Relaxed structures: NaLiCa2AsP

In NaLiCa2AsP, a fraction x of the As atoms was replaced by Sb. Every composition used one cell of 12 atoms with 2 of these sites, and the atoms and the lattice relaxed.

NaLiCa2AsP (Pm), relaxed in HSE06:
{"group": "Pm", "cell": {"a": 6.716, "b": 4.769, "c": 9.444, "beta": 90.04}, "sites": [["As", "1b", 0.7388, 0.5, 0.5083], ["As", "1b", 0.7565, 0.5, 0.9925], ["Ca", "1a", 0.4837, 0, 0.5034], ["Ca", "1a", 0.5013, 0, 0.9968], ["Ca", "1b", 0.0195, 0.5, 0.7533], ["Ca", "1b", 0.9974, 0.5, 0.2467], ["Li", "1a", 0.0093, 0, 0.9991], ["Li", "1b", 0.5166, 0.5, 0.7514], ["Na", "1a", 0.9908, 0, 0.5021], ["Na", "1b", 0.4916, 0.5, 0.2477], ["P", "1a", 0.2383, 0, 0.2422], ["P", "1a", 0.2562, 0, 0.7565]]}

NaLiCa2AsP (Pm), relaxed in PBEsol:
{"group": "Pm", "cell": {"a": 6.656, "b": 4.724, "c": 9.365, "beta": 90.03}, "sites": [["As", "1b", 0.7382, 0.5, 0.5088], ["As", "1b", 0.7576, 0.5, 0.9922], ["Ca", "1a", 0.4835, 0, 0.5031], ["Ca", "1a", 0.5026, 0, 0.9971], ["Ca", "1b", 0.0197, 0.5, 0.7529], ["Ca", "1b", 0.9967, 0.5, 0.247], ["Li", "1a", 0.0098, 0, 0.9988], ["Li", "1b", 0.5142, 0.5, 0.7517], ["Na", "1a", 0.9912, 0, 0.5022], ["Na", "1b", 0.4914, 0.5, 0.2475], ["P", "1a", 0.2378, 0, 0.2417], ["P", "1a", 0.2574, 0, 0.7569]]}

NaLiCa2AsP (Pm), relaxed in r2SCAN:
{"group": "Pm", "cell": {"a": 6.71, "b": 4.763, "c": 9.44, "beta": 90.03}, "sites": [["As", "1b", 0.7393, 0.5, 0.5079], ["As", "1b", 0.7564, 0.5, 0.9929], ["Ca", "1a", 0.4847, 0, 0.5031], ["Ca", "1a", 0.5017, 0, 0.997], ["Ca", "1b", 0.0182, 0.5, 0.753], ["Ca", "1b", 0.9971, 0.5, 0.247], ["Li", "1a", 0.0091, 0, 0.9992], ["Li", "1b", 0.5151, 0.5, 0.7513], ["Na", "1a", 0.9917, 0, 0.502], ["Na", "1b", 0.4917, 0.5, 0.2478], ["P", "1a", 0.2388, 0, 0.2425], ["P", "1a", 0.2562, 0, 0.7562]]}

NaLiCa2AsP (Pm), relaxed in HSEsol:
{"group": "Pm", "cell": {"a": 6.664, "b": 4.731, "c": 9.376, "beta": 90.03}, "sites": [["As", "1b", 0.7389, 0.5, 0.5082], ["As", "1b", 0.7568, 0.5, 0.9926], ["Ca", "1a", 0.4841, 0, 0.5032], ["Ca", "1a", 0.5018, 0, 0.997], ["Ca", "1b", 0.019, 0.5, 0.753], ["Ca", "1b", 0.9971, 0.5, 0.2469], ["Li", "1a", 0.0092, 0, 0.999], ["Li", "1b", 0.5151, 0.5, 0.7515], ["Na", "1a", 0.9912, 0, 0.5022], ["Na", "1b", 0.4917, 0.5, 0.2477], ["P", "1a", 0.2385, 0, 0.2423], ["P", "1a", 0.2566, 0, 0.7565]]}

Na2Li2Ca4SbAsP2 (Pm), relaxed in PBEsol:
{"group": "Pm", "cell": {"a": 6.77, "b": 4.778, "c": 9.555, "beta": 90.13}, "sites": [["As", "1b", 0.7415, 0.5, 0.5087], ["Ca", "1a", 0.474, 0, 0.9973], ["Ca", "1a", 0.4882, 0, 0.5026], ["Ca", "1b", 0.0065, 0.5, 0.258], ["Ca", "1b", 0.0316, 0.5, 0.7427], ["Li", "1a", 0.998, 0, 0.0018], ["Li", "1b", 0.5182, 0.5, 0.7431], ["Na", "1a", 0.9909, 0, 0.5026], ["Na", "1b", 0.4945, 0.5, 0.2544], ["P", "1a", 0.2387, 0, 0.2481], ["P", "1a", 0.2594, 0, 0.749], ["Sb", "1b", 0.7584, 0.5, 0.9917]]}

Na2Li2Ca4SbAsP2 (Pm), relaxed in r2SCAN:
{"group": "Pm", "cell": {"a": 6.828, "b": 4.819, "c": 9.642, "beta": 90.16}, "sites": [["As", "1b", 0.743, 0.5, 0.5077], ["Ca", "1a", 0.4723, 0, 0.9968], ["Ca", "1a", 0.49, 0, 0.5025], ["Ca", "1b", 0.0072, 0.5, 0.2582], ["Ca", "1b", 0.0305, 0.5, 0.7429], ["Li", "1a", 0.9944, 0, 0.0031], ["Li", "1b", 0.52, 0.5, 0.7421], ["Na", "1a", 0.992, 0, 0.5024], ["Na", "1b", 0.4949, 0.5, 0.2549], ["P", "1a", 0.2399, 0, 0.249], ["P", "1a", 0.2587, 0, 0.7477], ["Sb", "1b", 0.757, 0.5, 0.9925]]}

Na2Li2Ca4SbAsP2 (Pm), relaxed in HSEsol:
{"group": "Pm", "cell": {"a": 6.78, "b": 4.785, "c": 9.571, "beta": 90.15}, "sites": [["As", "1b", 0.7425, 0.5, 0.5081], ["Ca", "1a", 0.473, 0, 0.997], ["Ca", "1a", 0.4893, 0, 0.5026], ["Ca", "1b", 0.007, 0.5, 0.258], ["Ca", "1b", 0.0309, 0.5, 0.743], ["Li", "1a", 0.9956, 0, 0.0024], ["Li", "1b", 0.5195, 0.5, 0.7426], ["Na", "1a", 0.9915, 0, 0.5026], ["Na", "1b", 0.4949, 0.5, 0.2546], ["P", "1a", 0.2395, 0, 0.2487], ["P", "1a", 0.2589, 0, 0.7483], ["Sb", "1b", 0.7575, 0.5, 0.9922]]}

NaLiCa2SbP (Pm), relaxed in PBEsol:
{"group": "Pm", "cell": {"a": 6.907, "b": 4.858, "c": 9.671, "beta": 90.17}, "sites": [["Ca", "1a", 0.4676, 0, 0.5023], ["Ca", "1a", 0.4778, 0, 0.9973], ["Ca", "1b", 0.0152, 0.5, 0.248], ["Ca", "1b", 0.0413, 0.5, 0.7528], ["Li", "1a", 0.9987, 0, 0.0009], ["Li", "1b", 0.5169, 0.5, 0.7517], ["Na", "1a", 0.9945, 0, 0.5019], ["Na", "1b", 0.4937, 0.5, 0.2472], ["P", "1a", 0.2386, 0, 0.2429], ["P", "1a", 0.258, 0, 0.7544], ["Sb", "1b", 0.7405, 0.5, 0.5092], ["Sb", "1b", 0.7573, 0.5, 0.9914]]}

NaLiCa2SbP (Pm), relaxed in r2SCAN:
{"group": "Pm", "cell": {"a": 6.967, "b": 4.903, "c": 9.765, "beta": 90.19}, "sites": [["Ca", "1a", 0.4691, 0, 0.5025], ["Ca", "1a", 0.4763, 0, 0.9969], ["Ca", "1b", 0.0158, 0.5, 0.248], ["Ca", "1b", 0.04, 0.5, 0.753], ["Li", "1a", 0.9954, 0, 0.0017], ["Li", "1b", 0.5198, 0.5, 0.751], ["Na", "1a", 0.9953, 0, 0.5018], ["Na", "1b", 0.4939, 0.5, 0.2476], ["P", "1a", 0.2397, 0, 0.2437], ["P", "1a", 0.2569, 0, 0.7534], ["Sb", "1b", 0.7418, 0.5, 0.5081], ["Sb", "1b", 0.7561, 0.5, 0.9923]]}

NaLiCa2SbP (Pm), relaxed in HSEsol:
{"group": "Pm", "cell": {"a": 6.915, "b": 4.867, "c": 9.689, "beta": 90.18}, "sites": [["Ca", "1a", 0.4686, 0, 0.5024], ["Ca", "1a", 0.477, 0, 0.997], ["Ca", "1b", 0.0155, 0.5, 0.248], ["Ca", "1b", 0.0404, 0.5, 0.753], ["Li", "1a", 0.9966, 0, 0.0012], ["Li", "1b", 0.519, 0.5, 0.7513], ["Na", "1a", 0.9945, 0, 0.502], ["Na", "1b", 0.4942, 0.5, 0.2475], ["P", "1a", 0.2393, 0, 0.2434], ["P", "1a", 0.2572, 0, 0.7538], ["Sb", "1b", 0.7413, 0.5, 0.5085], ["Sb", "1b", 0.7565, 0.5, 0.9919]]}
